Relaxed structures: I4/mcm Ta5Si3(101) on Cmcm CrB(021)

2 cells of Ta5Si3(101) on 8 of CrB(021), with [010] along [01-2]; the film is strained by +4.1% and −2.3% in the plane and −0.7% along its normal. The learned potential PET-MAD placed the film on the substrate, for up to three pairs of terminations. DFT then relaxed up to 6 Å on each side of the interface, with the rest of the substrate held and the rest of the film rigid, and the same atoms of each slab alone.

The interface (80 B, 80 Cr, 36 Si and 60 Ta atoms), relaxed in r2SCAN+rVV10:
256
Lattice="0 9.7106 0 -11.6187 0 0 0 0 38.4" pbc="T T F"
Cr -10.168 2.288 7.32
Cr -7.263 2.288 7.32
Cr -4.359 2.288 7.32
Cr -1.454 2.288 7.32
Cr -8.716 7.144 7.32
Cr -5.811 7.144 7.32
Cr -2.906 7.144 7.32
Cr -0.002 7.144 7.32
Cr -8.713 0.348 7.537
Cr -5.808 0.348 7.537
Cr -2.904 0.348 7.537
Cr 0.001 0.348 7.537
Cr -10.165 5.203 7.537
Cr -7.261 5.203 7.537
Cr -4.356 5.203 7.537
Cr -1.451 5.203 7.537
B -8.714 3.749 8.009
B -5.809 3.749 8.009
B -2.905 3.749 8.009
B 0 3.749 8.009
B -10.166 8.604 8.009
B -7.262 8.604 8.009
B -4.357 8.604 8.009
B -1.452 8.604 8.009
B -8.715 2.134 8.757
B -5.81 2.134 8.757
B -2.906 2.134 8.757
B -0.001 2.134 8.757
B -10.167 6.989 8.757
B -7.263 6.989 8.757
B -4.358 6.989 8.757
B -1.453 6.989 8.757
Cr -10.166 0.699 9.498
Cr -7.261 0.699 9.498
Cr -4.357 0.699 9.498
Cr -1.452 0.699 9.498
Cr -8.714 5.555 9.498
Cr -5.809 5.555 9.498
Cr -2.904 5.555 9.498
Cr 0 5.555 9.498
Cr -10.166 3.411 9.707
Cr -7.261 3.411 9.707
Cr -4.357 3.411 9.707
Cr -1.452 3.411 9.707
Cr -8.714 8.267 9.707
Cr -5.809 8.267 9.707
Cr -2.905 8.267 9.707
Cr 0 8.267 9.707
B -8.715 2.06 10.513
B -5.81 2.06 10.513
B -2.905 2.06 10.513
B -0.001 2.06 10.513
B -10.167 6.915 10.513
B -7.262 6.915 10.513
B -4.358 6.915 10.513
B -1.453 6.915 10.513
B -8.714 0.36 11.058
B -5.81 0.36 11.058
B -2.905 0.36 11.058
B 0 0.36 11.058
B -10.167 5.215 11.058
B -7.262 5.215 11.058
B -4.357 5.215 11.058
B -1.453 5.215 11.058
Cr -8.714 3.849 11.841
Cr -5.809 3.849 11.841
Cr -2.905 3.849 11.841
Cr 0 3.849 11.841
Cr -10.166 8.704 11.841
Cr -7.262 8.704 11.841
Cr -4.357 8.704 11.841
Cr -1.452 8.704 11.841
Cr -10.166 1.679 12.032
Cr -7.262 1.679 12.032
Cr -4.357 1.679 12.032
Cr -1.452 1.679 12.032
Cr -8.714 6.534 12.032
Cr -5.809 6.534 12.032
Cr -2.905 6.534 12.032
Cr 0 6.534 12.032
B -8.714 0.311 12.821
B -5.809 0.311 12.821
B -2.905 0.311 12.821
B 0 0.311 12.821
B -10.166 5.167 12.821
B -7.262 5.167 12.821
B -4.357 5.167 12.821
B -1.452 5.167 12.821
B -7.265 3.467 13.341
B -5.799 8.337 13.336
B -10.185 3.478 13.398
B -4.325 3.472 13.373
B -1.442 3.489 13.422
B -8.736 8.348 13.35
B -2.886 8.347 13.395
B -0.016 8.357 13.412
Cr -5.784 2.107 14.128
Cr -7.285 6.99 14.1
Cr -4.343 6.963 14.145
Cr -11.611 2.115 14.235
Cr -8.719 2.111 14.17
Cr -2.864 2.11 14.214
Cr -10.204 6.981 14.155
Cr -1.468 6.973 14.213
Cr -8.731 4.797 14.31
Cr -5.805 4.791 14.293
Cr -7.247 9.663 14.332
Cr -11.617 4.807 14.399
Cr -2.908 4.814 14.382
Cr -10.162 9.682 14.378
Cr -4.335 9.651 14.357
Cr -1.444 9.676 14.41
B -7.273 3.416 15.072
B -4.306 3.416 15.134
B -8.74 8.316 15.085
B -5.825 8.274 15.058
B -10.156 3.44 15.198
B -1.44 3.452 15.239
B -2.915 8.295 15.178
B -0.02 8.3 15.21
B -8.752 6.627 15.624
B -5.846 6.618 15.616
B -4.322 1.73 15.732
B -7.207 1.762 15.706
B -10.124 1.795 15.789
B -1.419 1.782 15.816
B -2.952 6.62 15.761
B -0.036 6.618 15.752
Cr -7.296 5.292 16.219
Cr -5.767 0.341 16.393
Cr -8.608 0.439 16.442
Cr -5.792 3.111 16.488
Cr -10.197 5.26 16.475
Cr -4.468 5.267 16.471
Cr -7.298 8.001 16.533
Cr -11.546 0.434 16.566
Cr -2.854 0.414 16.55
Cr -1.545 5.262 16.592
Cr -4.471 7.921 16.596
Cr -8.621 3.131 16.677
Cr -10.109 7.936 16.651
Cr -11.56 3.093 16.802
Cr -2.926 3.067 16.764
Cr -1.533 7.937 16.78
B -8.667 6.536 17.338
B -6.028 6.596 17.387
B -4.343 1.534 17.549
B -6.97 1.638 17.508
B -0.086 6.452 17.527
B -1.35 1.675 17.597
B -9.938 1.782 17.616
B -3.121 6.603 17.577
B -6.361 4.989 17.946
B -9.829 0.064 17.994
B -8.281 4.974 17.959
B -3.179 4.905 18.054
B -7.077 9.661 18.094
B -1.472 0.017 18.187
B -0.087 4.807 18.15
B -5.988 8.222 18.201
Ta -5.098 3.371 18.725
Ta -11.302 8.289 18.758
Ta -3.769 8.81 18.927
Ta -9.841 3.792 19.025
Ta -4.867 6.19 19.316
Ta -11.263 1.254 19.423
Ta -2.685 1.731 19.44
Ta -7.979 1.684 19.497
Ta -1.845 6.487 19.453
Ta -8.492 6.631 19.625
Si -5.263 1.112 19.792
Si -10.953 5.971 19.819
Si -9.118 9.12 19.876
Si -7.316 4.301 20.049
Si -3.08 4.258 19.981
Ta -6.573 8.732 20.426
Si -1.63 9.156 20.352
Ta -0.674 3.84 20.55
Ta -5.136 3.262 21.42
Ta -10.98 8.104 21.462
Si -10.156 2.715 21.586
Si -4.412 7.655 21.638
Ta -3.843 0.454 21.896
Ta -6.415 6 21.856
Si -6.513 1.136 21.965
Ta -0.635 1.18 21.978
Ta -9.67 5.262 21.954
Si -0.694 5.981 21.986
Ta -9.13 0.45 22.213
Ta -3.339 5.37 22.223
Si -2.727 2.777 22.395
Si -8.515 7.599 22.37
Ta -7.801 3.268 22.775
Ta -2.011 8.117 22.803
Ta -0.551 3.884 23.498
Ta -6.364 8.731 23.479
Si -5.595 4.415 23.879
Si -11.412 9.258 23.917
Ta -5.062 1.866 24.126
Ta -10.872 6.721 24.126
Ta -1.873 1.136 24.256
Si -7.683 1.152 24.257
Ta -7.683 5.991 24.256
Si -1.873 6.007 24.257
Ta -10.304 1.866 24.386
Ta -4.495 6.721 24.386
Si -9.779 4.394 24.625
Si -3.97 9.249 24.625
Ta -3.188 3.869 25.021
Ta -8.998 8.725 25.021
Ta -7.571 3.288 25.736
Ta -1.762 8.143 25.736
Si -0.981 2.761 26.138
Si -6.79 7.616 26.138
Ta -6.266 0.434 26.369
Ta -0.456 5.29 26.369
Si -8.908 1.142 26.484
Ta -3.108 1.185 26.502
Ta -8.918 6.041 26.502
Si -3.099 5.997 26.484
Ta -11.524 0.426 26.627
Ta -5.714 5.282 26.627
Si -5.197 2.762 26.892
Si -11.006 7.617 26.892
Ta -10.184 3.315 27.236
Ta -4.375 8.17 27.236
Ta -2.996 3.884 27.993
Ta -8.805 8.739 27.993
Si -7.96 4.439 28.328
Si -2.151 9.295 28.328
Ta -7.493 1.899 28.529
Ta -1.684 6.754 28.529
Si -10.144 1.17 28.725
Si -4.335 6.025 28.725
Ta -4.316 1.147 28.789
Ta -1.1 1.916 28.848
Ta -10.126 6.002 28.789
Ta -6.909 6.771 28.848
Si -0.584 4.436 29.076
Si -6.393 9.291 29.076
Ta -5.59 3.823 29.61
Ta -11.399 8.679 29.61
Ta -9.976 3.383 30.159
Ta -4.167 8.239 30.159
Ta -8.576 0.4 30.614
Ta -2.767 5.255 30.614
Si -3.377 2.721 30.693
Si -9.186 7.576 30.693
Ta -2.156 0.428 30.901
Ta -7.965 5.283 30.901
Ta -5.563 1.107 31.034
Si -11.203 1.183 30.998
Ta -11.373 5.963 31.034
Si -5.393 6.038 30.998
Si -7.576 2.725 31.17
Si -1.766 7.581 31.17

The strained slab of I4/mcm Ta5Si3(101) alone (36 Si and 60 Ta atoms), relaxed in r2SCAN+rVV10:
96
Lattice="0 9.7106 0 -11.6187 0 0 0 0 25.6" pbc="T T F"
Ta -5.187 3.34 6.511
Ta -10.996 8.195 6.511
Ta -9.61 3.867 7.41
Si -3.027 4.34 7.366
Ta -3.8 8.722 7.41
Si -8.837 9.195 7.366
Si -5.274 1.063 7.493
Si -11.083 5.919 7.493
Ta -10.745 1.206 7.561
Ta -4.935 6.062 7.561
Ta -2.702 1.775 7.724
Ta -8.511 6.631 7.724
Si -7.111 4.41 7.775
Si -1.301 9.265 7.776
Ta -7.806 1.807 7.922
Ta -1.997 6.663 7.922
Ta -0.71 3.821 8.509
Ta -6.52 8.676 8.509
Ta -5.106 3.234 9.173
Ta -10.915 8.09 9.173
Si -10.19 2.727 9.666
Si -4.381 7.582 9.666
Ta -3.909 0.455 9.841
Ta -0.613 1.145 9.8
Ta -9.719 5.31 9.841
Ta -6.423 6.001 9.8
Si -6.438 1.121 9.946
Si -0.628 5.976 9.946
Ta -9.037 0.426 10.075
Ta -3.228 5.282 10.075
Si -2.695 2.751 10.275
Si -8.504 7.607 10.275
Ta -7.735 3.291 10.585
Ta -1.925 8.146 10.585
Ta -0.532 3.867 11.446
Ta -6.341 8.722 11.446
Si -5.555 4.423 11.774
Si -11.365 9.278 11.774
Ta -5.022 1.892 12.025
Ta -10.831 6.747 12.025
Si -7.642 1.178 12.156
Ta -1.833 1.162 12.155
Ta -7.642 6.017 12.155
Si -1.833 6.033 12.156
Ta -10.263 1.892 12.285
Ta -4.454 6.747 12.285
Si -9.738 4.42 12.523
Si -3.929 9.275 12.523
Ta -3.147 3.895 12.92
Ta -8.957 8.751 12.92
Ta -7.531 3.314 13.635
Ta -1.721 8.169 13.635
Si -0.94 2.787 14.037
Si -6.749 7.642 14.037
Ta -6.225 0.46 14.268
Ta -0.415 5.316 14.268
Si -8.868 1.168 14.383
Ta -3.067 1.211 14.4
Si -3.058 6.023 14.383
Ta -8.877 6.067 14.4
Ta -11.483 0.453 14.526
Ta -5.673 5.308 14.526
Si -5.156 2.788 14.79
Si -10.965 7.643 14.79
Ta -10.143 3.341 15.135
Ta -4.334 8.196 15.135
Ta -2.955 3.91 15.892
Ta -8.764 8.765 15.892
Si -7.919 4.465 16.227
Si -2.11 9.321 16.227
Ta -7.453 1.925 16.428
Ta -1.643 6.78 16.428
Si -10.103 1.196 16.624
Si -4.294 6.051 16.624
Ta -4.275 1.173 16.688
Ta -1.059 1.942 16.746
Ta -10.085 6.028 16.688
Ta -6.868 6.797 16.746
Si -0.543 4.462 16.975
Si -6.352 9.317 16.975
Ta -5.549 3.849 17.509
Ta -11.359 8.705 17.509
Ta -9.935 3.409 18.058
Ta -4.126 8.265 18.058
Ta -8.535 0.426 18.513
Ta -2.726 5.282 18.513
Si -3.336 2.747 18.592
Si -9.146 7.603 18.592
Ta -2.115 0.454 18.799
Ta -7.924 5.309 18.799
Ta -5.522 1.133 18.933
Si -11.162 1.209 18.897
Ta -11.332 5.989 18.933
Si -5.353 6.064 18.897
Si -7.535 2.751 19.069
Si -1.726 7.607 19.069

The interface (80 B, 80 Cr, 36 Si and 60 Ta atoms), relaxed in r2SCAN+rVV10:
256
Lattice="0 9.7106 0 -11.6187 0 0 0 0 38.4" pbc="T T F"
B -8.715 3.87 7.255
B -5.81 3.87 7.255
B -2.905 3.87 7.255
B -0.001 3.87 7.255
B -10.167 8.725 7.255
B -7.262 8.725 7.255
B -4.358 8.725 7.255
B -1.453 8.725 7.255
B -8.715 2.184 7.576
B -5.81 2.184 7.576
B -2.906 2.184 7.576
B -0.001 2.184 7.576
B -10.168 7.04 7.576
B -7.263 7.04 7.576
B -4.358 7.04 7.576
B -1.453 7.04 7.576
Cr -10.165 0.736 8.312
Cr -7.26 0.736 8.312
Cr -4.356 0.736 8.312
Cr -1.451 0.736 8.312
Cr -11.617 5.591 8.312
Cr -8.713 5.591 8.312
Cr -5.808 5.591 8.312
Cr -2.903 5.591 8.312
Cr -10.165 3.399 8.558
Cr -7.26 3.399 8.558
Cr -4.356 3.399 8.558
Cr -1.451 3.399 8.558
Cr -11.617 8.254 8.558
Cr -8.713 8.254 8.558
Cr -5.808 8.254 8.558
Cr -2.903 8.254 8.558
B -8.714 2.018 9.311
B -5.809 2.018 9.311
B -2.905 2.018 9.311
B 0 2.018 9.311
B -10.166 6.873 9.311
B -7.262 6.873 9.311
B -4.357 6.873 9.311
B -1.452 6.873 9.311
B -8.714 0.354 9.832
B -5.81 0.354 9.832
B -2.905 0.354 9.832
B -0.001 0.354 9.832
B -10.167 5.21 9.832
B -7.262 5.21 9.832
B -4.357 5.21 9.832
B -1.453 5.21 9.832
Cr -8.713 3.85 10.659
Cr -5.808 3.85 10.659
Cr -2.904 3.85 10.659
Cr 0.001 3.85 10.659
Cr -10.165 8.705 10.659
Cr -7.261 8.705 10.659
Cr -4.356 8.705 10.659
Cr -1.451 8.705 10.659
Cr -10.165 1.67 10.846
Cr -7.261 1.67 10.846
Cr -4.356 1.67 10.846
Cr -1.451 1.67 10.846
Cr -8.713 6.526 10.846
Cr -5.808 6.526 10.846
Cr -2.904 6.526 10.846
Cr 0.001 6.526 10.846
B -8.715 0.31 11.619
B -5.81 0.31 11.619
B -2.905 0.31 11.619
B -0.001 0.31 11.619
B -10.167 5.166 11.619
B -7.262 5.166 11.619
B -4.358 5.166 11.619
B -1.453 5.166 11.619
B -10.166 3.486 12.171
B -7.262 3.486 12.171
B -4.357 3.486 12.171
B -1.452 3.486 12.171
B -8.714 8.341 12.171
B -5.809 8.341 12.171
B -2.905 8.341 12.171
B 0 8.341 12.171
Cr -8.714 2.118 12.96
Cr -5.809 2.118 12.96
Cr -2.905 2.118 12.96
Cr 0 2.118 12.96
Cr -10.166 6.973 12.96
Cr -7.262 6.973 12.96
Cr -4.357 6.973 12.96
Cr -1.452 6.973 12.96
Cr -11.614 4.814 13.149
Cr -2.906 4.811 13.143
Cr -10.163 9.669 13.147
Cr -7.262 9.668 13.148
Cr -4.361 9.666 13.145
Cr -1.453 9.668 13.142
Cr -8.713 4.816 13.155
Cr -5.815 4.811 13.153
B -10.16 3.441 13.943
B -7.263 3.438 13.941
B -4.359 3.436 13.937
B -1.449 3.442 13.928
B -11.613 8.296 13.933
B -8.709 8.29 13.943
B -5.814 8.29 13.94
B -2.912 8.288 13.931
B -10.16 1.746 14.491
B -7.258 1.745 14.505
B -4.368 1.747 14.483
B -1.448 1.752 14.482
B -11.607 6.602 14.491
B -8.706 6.602 14.514
B -5.819 6.593 14.502
B -2.905 6.593 14.48
Cr -2.921 0.392 15.241
Cr -8.698 0.383 15.292
Cr -5.823 0.376 15.31
Cr -0.012 0.397 15.277
Cr -7.265 5.231 15.329
Cr -4.355 5.239 15.277
Cr -1.424 5.233 15.27
Cr -10.145 5.251 15.313
Cr -1.454 7.942 15.45
Cr -11.615 3.104 15.47
Cr -8.708 3.092 15.497
Cr -5.811 3.089 15.491
Cr -2.89 3.092 15.454
Cr -10.162 7.943 15.491
Cr -7.26 7.939 15.498
Cr -4.365 7.936 15.481
B -10.176 1.684 16.247
B -4.407 1.682 16.237
B -1.445 1.725 16.238
B -2.901 6.532 16.229
B -7.227 1.683 16.284
B -11.589 6.542 16.259
B -8.717 6.545 16.307
B -5.812 6.525 16.267
B -10.212 0.04 16.905
B -4.404 0.039 16.865
B -1.468 0.079 16.877
B -11.599 4.912 16.904
B -5.815 4.86 16.948
B -2.848 4.881 16.887
B -7.203 0.021 16.97
B -8.708 4.932 17.001
Cr -4.233 3.519 17.428
Cr -2.931 8.404 17.422
Cr -0.107 8.398 17.429
Cr -10.138 3.534 17.455
Cr -8.732 8.411 17.452
Cr -2.944 1.399 17.605
Cr -7.283 3.508 17.558
Cr -1.377 3.53 17.6
Cr -5.782 8.326 17.583
Cr -8.728 1.33 17.673
Cr -0.017 1.446 17.742
Cr -4.329 6.208 17.709
Cr -1.455 6.28 17.654
Cr -7.213 6.289 17.797
Cr -5.804 1.482 17.886
Cr -10.172 6.335 17.869
Si -4.56 9.558 19.235
Ta -1.891 0.105 19.358
Ta -5.283 4.44 19.438
Si -11.174 4.493 19.362
Ta -10.501 9.339 19.431
Ta -7.411 9.675 19.502
Si -3.35 2.578 19.571
Ta -8.449 4.865 19.567
Si -8.799 7.397 19.644
Si -0.845 7.447 19.602
Ta -9.553 2.297 19.698
Ta -2.199 4.932 19.741
Ta -3.477 7.292 19.721
Si -7.071 2.563 19.857
Ta -6.326 7.08 20.32
Ta -0.723 2.288 20.416
Ta -10.83 6.408 21.227
Ta -5.164 1.58 21.285
Si -4.449 5.952 21.736
Ta -0.646 9.065 21.731
Si -10.385 1.097 21.797
Ta -6.46 4.313 21.825
Ta -9.826 3.719 21.93
Si -0.748 4.394 21.9
Ta -3.995 8.64 21.927
Si -6.546 9.173 21.919
Ta -3.341 3.596 22.007
Ta -9.111 8.52 22.007
Si -2.638 1.101 22.131
Si -8.446 5.98 22.153
Ta -7.846 1.638 22.558
Ta -2.022 6.516 22.628
Ta -0.636 2.222 23.427
Ta -6.432 7.067 23.437
Si -11.424 7.585 23.74
Si -5.649 2.723 23.784
Ta -5.177 0.204 24.084
Ta -7.723 4.329 24.104
Si -1.952 4.363 24.124
Ta -10.978 5.064 24.076
Si -7.755 9.223 24.134
Ta -1.893 9.181 24.081
Ta -10.374 0.198 24.271
Ta -4.564 5.053 24.271
Si -9.849 2.726 24.509
Si -4.039 7.581 24.509
Ta -3.258 2.201 24.906
Ta -9.067 7.057 24.906
Ta -7.641 1.62 25.621
Ta -1.832 6.475 25.621
Si -1.051 1.093 26.023
Si -6.86 5.948 26.023
Ta -0.526 3.622 26.254
Ta -6.335 8.477 26.254
Si -3.147 4.336 26.388
Ta -8.956 4.353 26.387
Si -8.957 9.191 26.388
Ta -3.146 9.208 26.387
Ta -5.763 3.621 26.517
Ta -11.572 8.476 26.517
Si -5.245 1.089 26.793
Si -11.055 5.944 26.793
Ta -10.256 1.651 27.107
Ta -4.447 6.506 27.107
Ta -3.057 2.217 27.898
Ta -8.866 7.072 27.898
Si -8.049 2.769 28.226
Si -2.24 7.624 28.226
Ta -7.522 0.255 28.41
Ta -1.713 5.111 28.41
Si -4.366 4.38 28.592
Si -10.175 9.235 28.592
Ta -1.096 0.234 28.714
Ta -10.161 4.359 28.726
Ta -6.905 5.089 28.714
Ta -4.352 9.214 28.726
Si -0.622 2.787 28.917
Si -6.431 7.642 28.917
Ta -5.664 2.232 29.467
Ta -11.473 7.088 29.467
Ta -10.027 1.673 30.06
Ta -4.218 6.528 30.06
Ta -2.86 3.669 30.532
Ta -8.669 8.525 30.532
Si -3.618 1.132 30.749
Si -9.428 5.987 30.749
Ta -8.066 3.74 30.782
Ta -2.257 8.595 30.782
Si -7.601 1.149 31.036
Ta -11.546 4.195 30.977
Si -5.448 4.337 31.003
Si -1.792 6.004 31.036
Ta -5.736 9.05 30.977
Si -11.258 9.192 31.003
Ta -1.092 1.572 31.201
Ta -6.902 6.428 31.201

The strained slab of I4/mcm Ta5Si3(101) alone (36 Si and 60 Ta atoms), relaxed in r2SCAN+rVV10:
96
Lattice="0 9.7106 0 -11.6187 0 0 0 0 25.6" pbc="T T F"
Ta -3.733 0.825 6.87
Ta -9.542 5.681 6.87
Si -8.825 1.265 7.017
Si -5.132 2.946 7.008
Si -3.016 6.121 7.017
Si -10.941 7.801 7.008
Ta -10.644 3.087 7.098
Ta -4.835 7.942 7.098
Ta -2.529 3.557 7.252
Ta -8.338 8.413 7.252
Si -1.243 1.293 7.409
Si -7.052 6.149 7.409
Ta -7.758 3.579 7.462
Ta -1.949 8.434 7.462
Ta -6.394 0.79 7.998
Ta -0.585 5.645 7.998
Ta -10.772 0.209 8.531
Ta -4.963 5.064 8.531
Si -10.036 4.547 9.171
Si -4.226 9.402 9.171
Ta -3.723 2.247 9.321
Ta -0.471 2.964 9.294
Ta -9.532 7.102 9.321
Ta -6.28 7.819 9.294
Si -6.252 2.948 9.434
Si -0.442 7.803 9.434
Ta -8.898 2.238 9.595
Ta -3.089 7.093 9.595
Si -2.581 4.555 9.811
Si -8.39 9.41 9.811
Ta -1.761 0.24 10.105
Ta -7.571 5.095 10.105
Ta -6.202 0.828 10.943
Ta -0.392 5.683 10.943
Si -11.185 1.372 11.245
Si -5.376 6.227 11.245
Ta -4.878 3.722 11.552
Ta -10.687 8.578 11.552
Si -7.48 3.005 11.653
Ta -1.637 2.952 11.654
Ta -7.446 7.808 11.654
Si -1.67 7.861 11.653
Ta -10.12 3.703 11.791
Ta -4.311 8.558 11.791
Si -3.786 1.376 12.03
Si -9.595 6.231 12.03
Ta -8.814 0.851 12.427
Ta -3.004 5.707 12.427
Ta -1.578 0.27 13.142
Ta -7.388 5.125 13.142
Si -0.797 4.598 13.544
Si -6.606 9.453 13.544
Ta -6.082 2.272 13.775
Ta -0.272 7.127 13.775
Si -8.703 2.986 13.909
Ta -2.893 3.003 13.908
Si -2.894 7.841 13.909
Ta -8.702 7.858 13.908
Ta -11.319 2.271 14.038
Ta -5.509 7.126 14.038
Si -4.992 4.594 14.314
Si -10.801 9.45 14.314
Ta -4.193 0.3 14.628
Ta -10.002 5.156 14.628
Ta -8.613 0.867 15.419
Ta -2.803 5.722 15.419
Si -1.986 1.419 15.747
Si -7.795 6.274 15.747
Ta -7.268 3.761 15.931
Ta -1.459 8.616 15.931
Si -9.921 3.03 16.113
Si -4.112 7.885 16.113
Ta -4.098 3.008 16.247
Ta -0.842 3.739 16.235
Ta -9.908 7.864 16.247
Ta -6.652 8.594 16.235
Si -6.178 1.437 16.438
Si -0.368 6.292 16.438
Ta -11.22 0.882 16.988
Ta -5.41 5.738 16.988
Ta -3.964 0.323 17.581
Ta -9.774 5.178 17.581
Ta -8.416 2.319 18.053
Ta -2.606 7.175 18.053
Ta -2.003 2.39 18.303
Si -3.365 4.637 18.27
Ta -7.813 7.245 18.303
Si -9.174 9.492 18.27
Ta -5.483 2.845 18.497
Si -11.004 2.987 18.524
Ta -11.292 7.7 18.497
Si -5.195 7.842 18.524
Si -7.348 4.654 18.557
Si -1.538 9.509 18.557
Ta -6.648 0.222 18.722
Ta -0.839 5.077 18.722
